Relaxed surfaces of MgMnCl4 (R-3m)

Miller indices refer to the conventional cell with roughly a = 3.7 Å, c = 39.3 Å. A slab's termination, or an adsorbate's site, needn't be the most stable one. Unless it was free, the lattice is the bulk crystal's, which may come from another functional.

A (0001) slab (4 Cl, 1 Mg and 1 Mn atoms, net moment 5 μB), relaxed in r2SCAN+rVV10+U with the first 2 atoms held:
6
Lattice="3.6566 0 0 -1.8283 3.1667 0 0 0 22.9099" pbc="T T F"
Cl 1.828 1.056 9.871
Cl 0 2.111 12.936
Cl 0 0 7.157
Mg 0 2.111 8.514
Mn 0 0 14.344
Cl 1.828 1.056 15.755
